Relaxed surfaces of YTaO4 (P2/c)

Miller indices refer to the conventional cell with roughly a = 5.1 Å, b = 5.5 Å, c = 5.3 Å, beta = 96.5°. A slab's termination, or an adsorbate's site, needn't be the most stable one. Unless it was free, the lattice is the bulk crystal's, which may come from another functional.

A (001) slab with H added as an adsorbate (1 H, 32 O, 8 Ta and 8 Y atoms, net moment 1 μB), relaxed in r2SCAN with the first 14 atoms held:
49
Lattice="5.1153 0 0 0 10.9189 0 0 0 25.9217" pbc="T T F"
O 3.853 2.651 6.663
O 1.584 5.371 6.762
O 2.291 8.117 6.757
O 1.951 0.319 6.876
Y 0.191 3.999 7.705
Ta 3.043 1.465 7.796
Ta 2.45 6.62 7.791
Y 0.816 9.584 7.832
O 4.162 5.885 8.244
O 4.442 0.361 8.435
O 1.619 2.452 8.82
O 1.644 7.743 9.201
O 4.164 8.555 9.191
O 4.035 2.882 9.326
O 1.58 5.09 9.402
O 1.768 10.505 9.572
Ta 2.64 3.794 10.317
Y 0.201 1.233 10.378
Y 0.063 6.75 10.373
Ta 2.885 9.212 10.43
O 3.839 5.001 11.102
O 3.968 10.495 11.258
O 1.331 3.049 11.494
O 1.422 8.512 11.648
O 3.796 7.882 11.844
O 3.742 2.413 11.904
O 1.269 0.44 12.239
O 1.211 5.894 12.191
Y 4.937 4.178 12.989
Ta 2.34 7.151 13.016
Ta 2.432 1.629 13.073
Y 5.069 9.628 13.093
O 3.51 5.842 13.819
O 3.427 0.302 13.988
O 1.088 2.544 14.103
O 1.092 7.888 14.231
O 3.536 2.964 14.623
O 3.641 8.413 14.622
O 0.818 5.068 14.904
O 0.807 10.639 15.003
Ta 2.366 9.648 15.455
Ta 2.152 3.939 15.633
Y 4.661 6.677 15.573
Y 4.792 1.383 15.725
O 3.233 5.146 16.533
O 3.363 10.795 16.558
O 1.435 8.292 16.697
O 1.273 2.787 16.75
H 1.558 8.473 17.635

A (001) slab with H added as an adsorbate (1 H, 32 O, 8 Ta and 8 Y atoms, net moment 1 μB), relaxed in r2SCAN with the first 14 atoms held:
49
Lattice="5.1153 0 0 0 10.9189 0 0 0 25.9217" pbc="T T F"
O 3.853 2.651 6.663
O 1.584 5.371 6.762
O 2.291 8.117 6.757
O 1.951 0.319 6.876
Y 0.191 3.999 7.705
Ta 3.043 1.465 7.796
Ta 2.45 6.62 7.791
Y 0.816 9.584 7.832
O 4.162 5.885 8.244
O 4.442 0.361 8.435
O 1.619 2.452 8.82
O 1.644 7.743 9.201
O 4.164 8.555 9.191
O 4.035 2.882 9.326
O 1.569 5.087 9.402
O 1.755 10.502 9.583
Ta 2.627 3.789 10.309
Y 0.033 6.73 10.345
Y 0.208 1.23 10.39
Ta 2.89 9.198 10.429
O 3.808 4.984 11.117
O 3.976 10.47 11.272
O 1.358 3.063 11.524
O 3.702 7.768 11.71
O 1.386 8.561 11.678
O 3.782 2.387 11.928
O 1.086 5.944 12.239
O 1.28 0.486 12.282
Y 4.877 4.236 13.035
Ta 2.282 7.193 13.004
Ta 2.458 1.681 13.105
Y 0.008 9.688 13.102
O 3.321 5.799 13.865
O 3.386 0.279 14.046
O 1.026 2.566 14.102
O 3.659 8.435 14.218
O 1.178 8.014 14.339
O 3.453 2.962 14.626
O 0.657 5.103 15.011
O 0.813 10.538 15.184
Ta 2.487 9.564 15.397
Ta 2.031 3.967 15.634
Y 4.27 6.752 15.647
Y 4.87 1.451 15.675
O 3.122 5.079 16.591
O 2.833 8.204 16.63
O 3.343 0.06 16.684
O 1.188 2.778 16.757
H 3.309 10.667 17.595

A (001) slab with H added as an adsorbate (1 H, 32 O, 8 Ta and 8 Y atoms, net moment 1 μB), relaxed in r2SCAN with the first 14 atoms held:
49
Lattice="5.1153 0 0 0 10.9189 0 0 0 25.9217" pbc="T T F"
O 3.853 2.651 6.663
O 1.584 5.371 6.762
O 2.291 8.117 6.757
O 1.951 0.319 6.876
Y 0.191 3.999 7.705
Ta 3.043 1.465 7.796
Ta 2.45 6.62 7.791
Y 0.816 9.584 7.832
O 4.162 5.885 8.244
O 4.442 0.361 8.435
O 1.619 2.452 8.82
O 1.644 7.743 9.201
O 4.164 8.555 9.191
O 4.035 2.882 9.326
O 1.569 5.08 9.392
O 1.758 10.502 9.588
Ta 2.626 3.784 10.311
Y 5.115 6.724 10.309
Y 0.221 1.233 10.406
Ta 2.896 9.201 10.433
O 3.801 4.989 11.115
O 3.993 10.467 11.271
O 1.353 3.052 11.525
O 3.668 7.751 11.706
O 1.37 8.608 11.682
O 3.799 2.398 11.901
O 1.093 5.92 12.151
O 1.307 0.524 12.337
Y 4.869 4.224 13.011
Ta 2.182 7.201 12.969
Ta 2.481 1.778 13.141
Y 0 9.744 13.1
O 3.244 5.864 13.917
O 3.509 0.383 14.093
O 0.999 2.536 14.173
O 0.923 7.883 14.213
O 3.444 8.668 14.159
O 3.538 2.967 14.697
O 0.588 5.172 14.957
O 0.912 10.479 15.26
Ta 2.007 4.019 15.422
Y 4.343 6.96 15.459
Ta 2.68 9.865 15.599
Y 4.912 1.489 15.795
O 3.135 5.233 16.597
O 2.944 8.341 16.617
O 3.443 0.183 16.723
O 1.233 2.958 16.718
H 2.992 5.202 17.548

A (001) slab with H added as an adsorbate (1 H, 32 O, 8 Ta and 8 Y atoms, net moment 1 μB), relaxed in r2SCAN with the first 14 atoms held:
49
Lattice="5.1153 0 0 0 10.9189 0 0 0 25.9217" pbc="T T F"
O 3.853 2.651 6.663
O 1.584 5.371 6.762
O 2.291 8.117 6.757
O 1.951 0.319 6.876
Y 0.191 3.999 7.705
Ta 3.043 1.465 7.796
Ta 2.45 6.62 7.791
Y 0.816 9.584 7.832
O 4.162 5.885 8.244
O 4.442 0.361 8.435
O 1.619 2.452 8.82
O 1.644 7.743 9.201
O 4.164 8.555 9.191
O 4.035 2.882 9.326
O 1.573 5.078 9.395
O 1.756 10.502 9.586
Ta 2.634 3.784 10.32
Y 0.003 6.725 10.321
Y 0.214 1.231 10.396
Ta 2.893 9.199 10.431
O 3.805 4.995 11.117
O 3.978 10.479 11.263
O 1.343 3.036 11.518
O 3.689 7.789 11.743
O 1.367 8.601 11.672
O 3.769 2.41 11.878
O 1.108 5.919 12.142
O 1.295 0.492 12.334
Y 4.916 4.219 13.012
Ta 2.169 7.214 12.985
Ta 2.465 1.74 13.109
Y 5.075 9.686 13.091
O 3.181 5.829 13.938
O 3.511 0.388 14.047
O 1.066 2.561 14.148
O 0.892 7.862 14.206
O 3.417 8.664 14.211
O 3.558 2.988 14.59
O 0.553 5.183 14.979
O 0.896 10.497 15.216
Ta 2.163 4.269 15.311
Y 4.263 6.897 15.592
Ta 2.647 9.861 15.614
Y 4.881 1.501 15.675
O 3.154 5.272 16.527
O 3.45 0.223 16.675
O 1.344 2.916 16.672
O 2.842 8.388 16.68
H 1.54 3.137 17.587

A (001) slab with H added as an adsorbate (1 H, 32 O, 8 Ta and 8 Y atoms, net moment 1 μB), relaxed in r2SCAN with the first 14 atoms held:
49
Lattice="5.1153 0 0 0 10.9189 0 0 0 25.9217" pbc="T T F"
O 3.853 2.651 6.663
O 1.584 5.371 6.762
O 2.291 8.117 6.757
O 1.951 0.319 6.876
Y 0.191 3.999 7.705
Ta 3.043 1.465 7.796
Ta 2.45 6.62 7.791
Y 0.816 9.584 7.832
O 4.162 5.885 8.244
O 4.442 0.361 8.435
O 1.619 2.452 8.82
O 1.644 7.743 9.201
O 4.164 8.555 9.191
O 4.035 2.882 9.326
O 1.569 5.083 9.395
O 1.75 10.497 9.588
Ta 2.635 3.786 10.306
Y 0.005 6.728 10.326
Y 0.212 1.23 10.419
Ta 2.888 9.2 10.426
O 3.806 5 11.1
O 3.959 10.481 11.269
O 1.36 3.052 11.523
O 1.374 8.578 11.678
O 3.703 7.815 11.757
O 3.825 2.396 11.891
O 1.104 5.916 12.169
O 1.228 0.502 12.346
Y 4.867 4.21 13.016
Ta 2.192 7.198 12.984
Ta 2.439 1.815 13.088
Y 5.081 9.699 13.062
O 3.344 5.886 13.815
O 3.49 0.357 14.119
O 0.998 2.595 14.175
O 0.954 7.885 14.243
O 3.462 8.626 14.301
O 3.491 3.036 14.703
O 0.664 5.157 14.958
O 0.937 10.576 15.26
Y 4.365 6.812 15.489
Ta 2.709 10.041 15.489
Ta 2.068 4.07 15.625
Y 4.906 1.596 15.783
O 3.12 5.269 16.541
O 3.048 8.427 16.745
O 3.46 0.217 16.755
O 1.239 2.943 16.815
H 3.083 8.634 17.683

A (001) slab (32 O, 8 Ta and 8 Y atoms), relaxed in r2SCAN with the first 14 atoms held:
48
Lattice="5.1153 0 0 0 10.9189 0 0 0 25.9217" pbc="T T F"
O 3.853 2.651 6.663
O 1.584 5.371 6.762
O 2.291 8.117 6.757
O 1.951 0.319 6.876
Y 0.191 3.999 7.705
Ta 3.043 1.465 7.796
Ta 2.45 6.62 7.791
Y 0.816 9.584 7.832
O 4.162 5.885 8.244
O 4.442 0.361 8.435
O 1.619 2.452 8.82
O 1.644 7.743 9.201
O 4.164 8.555 9.191
O 4.035 2.882 9.326
O 1.57 5.085 9.387
O 1.753 10.502 9.589
Ta 2.623 3.79 10.309
Y 0.007 6.724 10.324
Y 0.215 1.234 10.391
Ta 2.901 9.202 10.434
O 3.807 4.987 11.11
O 3.982 10.485 11.27
O 1.342 3.056 11.51
O 3.709 7.8 11.732
O 1.392 8.585 11.687
O 3.76 2.41 11.908
O 1.121 5.9 12.15
O 1.296 0.479 12.309
Y 4.888 4.232 13.028
Ta 2.203 7.183 12.986
Ta 2.48 1.676 13.111
Y 5.098 9.663 13.098
O 3.352 5.883 13.83
O 3.533 0.381 14.032
O 1.068 2.584 14.093
O 0.941 7.832 14.229
O 3.462 8.64 14.22
O 3.484 3.012 14.599
O 0.662 5.105 14.984
O 0.942 10.501 15.174
Ta 2.058 3.999 15.623
Y 4.288 6.799 15.587
Ta 2.653 9.762 15.629
Y 4.912 1.465 15.715
O 3.152 5.145 16.542
O 3.522 0.09 16.658
O 2.809 8.264 16.663
O 1.248 2.814 16.757
